Relaxed structures: I4/mmm Pt2Si(101) on Fm-3m Au(111)

7 cells of Pt2Si(101) on 13 of Au(111), with [1-2-1] along [3-41]; the film is strained by +0.6% and −3.9% in the plane and +1.9% along its normal. The learned potential PET-MAD placed the film on the substrate, for up to three pairs of terminations. DFT then relaxed up to 6 Å on each side of the interface, with the rest of the substrate held and the rest of the film rigid, and the same atoms of each slab alone.

The interface (65 Au, 56 Pt and 28 Si atoms), relaxed in r2SCAN+rVV10:
149
Lattice="-2.9074 10.0714 0 -7.2684 -7.5535 0 0 0 38.4" pbc="T T F"
Au -7.267 -5.878 7.588
Au -5.813 -3.36 7.588
Au -7.267 -0.842 7.588
Au -4.359 -0.842 7.588
Au -1.452 -0.842 7.588
Au -8.721 1.676 7.588
Au -5.813 1.676 7.588
Au -2.906 1.676 7.588
Au -7.267 4.194 7.588
Au -4.359 4.194 7.588
Au -1.452 4.194 7.588
Au -5.813 6.711 7.588
Au -2.906 6.711 7.588
Au -5.814 -5.04 10.016
Au -7.268 -2.522 10.016
Au -4.361 -2.522 10.016
Au -8.722 -0.004 10.016
Au -5.814 -0.004 10.016
Au -2.907 -0.004 10.016
Au -7.268 2.514 10.016
Au -4.361 2.514 10.016
Au -1.454 2.514 10.016
Au -5.814 5.032 10.016
Au -2.907 5.032 10.016
Au -4.361 7.549 10.016
Au -2.907 10.067 10.016
Au -7.268 -4.196 12.387
Au -4.361 -4.196 12.387
Au -8.722 -1.679 12.387
Au -5.815 -1.679 12.387
Au -2.907 -1.679 12.387
Au -7.268 0.839 12.387
Au -4.361 0.839 12.387
Au -1.454 0.839 12.387
Au -8.722 3.357 12.387
Au -5.815 3.357 12.387
Au -2.907 3.357 12.387
Au -4.361 5.875 12.387
Au -2.907 8.393 12.387
Au -4.342 -0.867 14.646
Au -5.855 -3.391 14.701
Au -7.312 -0.831 14.659
Au -8.727 1.73 14.728
Au -5.801 1.726 14.664
Au -2.865 1.678 14.713
Au -7.263 -5.876 14.819
Au -1.382 -0.872 14.783
Au -4.371 4.237 14.846
Au -1.516 4.172 14.793
Au -7.263 4.265 14.807
Au -5.768 6.701 14.819
Au -2.932 6.688 14.847
Au -5.813 -0.002 16.911
Au -4.455 -2.517 16.984
Au -7.302 -2.426 16.991
Au -2.964 -0.066 16.969
Au -8.685 0.072 17.038
Au -4.324 2.445 17.036
Au -7.194 2.494 17.02
Au -5.864 -4.977 17.266
Au -10.159 2.501 17.305
Au -1.498 2.487 17.28
Au -5.836 4.968 17.401
Au -2.856 5.09 17.436
Au -4.466 7.558 17.372
Pt -7.549 -3.61 19.387
Pt -3.592 -3.204 19.433
Pt -1.912 0.43 19.387
Pt -8.232 3.288 19.377
Pt -4.243 3.649 19.439
Pt -2.577 7.22 19.437
Pt -5.896 0.036 19.555
Si -5.684 -2.26 20.101
Si -7.98 1.005 20.114
Si -4.009 1.362 20.103
Si -6.325 4.587 20.111
Si -2.351 4.941 20.12
Si -4.639 8.202 20.104
Si -7.346 -5.839 20.196
Pt -5.467 -4.519 21.075
Pt -7.773 -1.314 21.064
Pt -3.778 -0.923 21.055
Pt -6.118 2.345 21.06
Pt -2.16 2.677 21.078
Pt -4.438 5.912 21.093
Pt -2.777 9.5 21.078
Pt -7.34 -5.839 22.701
Pt -5.671 -2.236 22.675
Pt -7.959 0.988 22.678
Pt -4.027 1.354 22.676
Pt -6.304 4.595 22.696
Pt -2.357 4.947 22.697
Pt -4.638 8.191 22.694
Si -5.469 -4.515 23.524
Si -7.753 -1.288 23.513
Si -3.809 -0.921 23.512
Si -6.098 2.312 23.514
Si -2.158 2.668 23.525
Si -4.434 5.909 23.526
Si -2.768 9.501 23.526
Pt -7.551 -3.562 24.358
Pt -3.606 -3.203 24.358
Pt -5.89 0.035 24.358
Pt -1.944 0.394 24.358
Pt -8.174 3.272 24.358
Pt -4.229 3.632 24.358
Pt -2.567 7.228 24.358
Pt -5.362 -4.574 26.014
Pt -7.646 -1.337 26.014
Pt -3.7 -0.977 26.014
Pt -9.931 1.901 26.014
Pt -5.985 2.26 26.014
Pt -2.039 2.62 26.014
Pt -4.324 5.857 26.014
Si -7.437 -3.615 26.849
Si -3.491 -3.256 26.849
Si -5.775 -0.019 26.849
Si -1.83 0.341 26.849
Si -8.06 3.219 26.849
Si -4.114 3.578 26.849
Si -2.453 7.175 26.849
Pt -7.218 -5.899 27.686
Pt -5.556 -2.303 27.686
Pt -7.841 0.935 27.686
Pt -3.895 1.294 27.686
Pt -6.179 4.532 27.686
Pt -2.234 4.891 27.686
Pt -4.518 8.128 27.686
Pt -7.419 -3.625 29.286
Pt -3.473 -3.266 29.286
Pt -5.758 -0.028 29.286
Pt -1.812 0.331 29.286
Pt -8.042 3.209 29.286
Pt -4.096 3.568 29.286
Pt -2.435 7.165 29.286
Si -7.212 -5.902 30.255
Si -5.551 -2.305 30.255
Si -7.835 0.932 30.255
Si -3.889 1.292 30.255
Si -6.174 4.529 30.255
Si -2.228 4.888 30.255
Si -4.512 8.126 30.255
Pt -5.343 -4.585 30.81
Pt -7.627 -1.348 30.81
Pt -3.681 -0.988 30.81
Pt -9.911 1.89 30.81
Pt -5.966 2.249 30.81
Pt -2.02 2.609 30.81
Pt -4.304 5.846 30.81

The strained slab of I4/mmm Pt2Si(101) alone (56 Pt and 28 Si atoms), relaxed in r2SCAN+rVV10:
84
Lattice="-2.9074 10.0714 0 -7.2684 -7.5535 0 0 0 25.6" pbc="T T F"
Pt -7.559 -3.561 7.177
Pt -3.613 -3.202 7.177
Pt -5.897 0.036 7.177
Pt -1.952 0.395 7.177
Pt -8.182 3.273 7.177
Pt -4.236 3.633 7.177
Pt -2.575 7.229 7.177
Si -7.347 -5.841 7.751
Si -5.686 -2.244 7.751
Si -7.97 0.993 7.751
Si -4.024 1.353 7.751
Si -6.309 4.59 7.751
Si -2.363 4.95 7.751
Si -4.647 8.187 7.751
Pt -5.479 -4.521 8.686
Pt -7.763 -1.284 8.686
Pt -3.817 -0.925 8.686
Pt -6.101 2.313 8.686
Pt -2.156 2.672 8.686
Pt -4.44 5.909 8.686
Pt -2.779 9.506 8.686
Pt -7.34 -5.841 10.293
Pt -5.679 -2.244 10.293
Pt -7.963 0.993 10.293
Pt -4.017 1.352 10.293
Pt -6.302 4.59 10.293
Pt -2.356 4.949 10.293
Pt -4.64 8.187 10.293
Si -5.469 -4.525 11.136
Si -7.753 -1.288 11.136
Si -3.808 -0.928 11.136
Si -6.092 2.309 11.136
Si -2.146 2.668 11.136
Si -4.431 5.906 11.136
Si -2.769 9.503 11.136
Pt -7.546 -3.567 11.972
Pt -3.6 -3.207 11.972
Pt -5.884 0.03 11.972
Pt -1.939 0.39 11.972
Pt -8.169 3.267 11.972
Pt -4.223 3.627 11.972
Pt -2.562 7.224 11.972
Pt -5.356 -4.578 13.628
Pt -7.641 -1.341 13.628
Pt -3.695 -0.981 13.628
Pt -9.925 1.896 13.628
Pt -5.979 2.256 13.628
Pt -2.034 2.616 13.628
Pt -4.318 5.853 13.628
Si -7.431 -3.62 14.463
Si -3.485 -3.26 14.463
Si -5.77 -0.023 14.463
Si -1.824 0.337 14.463
Si -8.054 3.214 14.463
Si -4.108 3.574 14.463
Si -2.447 7.171 14.463
Pt -7.212 -5.904 15.3
Pt -5.551 -2.307 15.3
Pt -7.835 0.93 15.3
Pt -3.889 1.29 15.3
Pt -6.174 4.527 15.3
Pt -2.228 4.887 15.3
Pt -4.513 8.124 15.3
Pt -7.413 -3.63 16.9
Pt -3.468 -3.27 16.9
Pt -5.752 -0.033 16.9
Pt -1.806 0.327 16.9
Pt -8.037 3.204 16.9
Pt -4.091 3.564 16.9
Pt -2.429 7.161 16.9
Si -7.206 -5.907 17.869
Si -5.545 -2.31 17.869
Si -7.829 0.927 17.869
Si -3.884 1.287 17.869
Si -6.168 4.524 17.869
Si -2.222 4.884 17.869
Si -4.507 8.121 17.869
Pt -5.337 -4.589 18.424
Pt -7.622 -1.352 18.424
Pt -3.676 -0.992 18.424
Pt -9.906 1.885 18.424
Pt -5.96 2.245 18.424
Pt -2.014 2.605 18.424
Pt -4.299 5.842 18.424
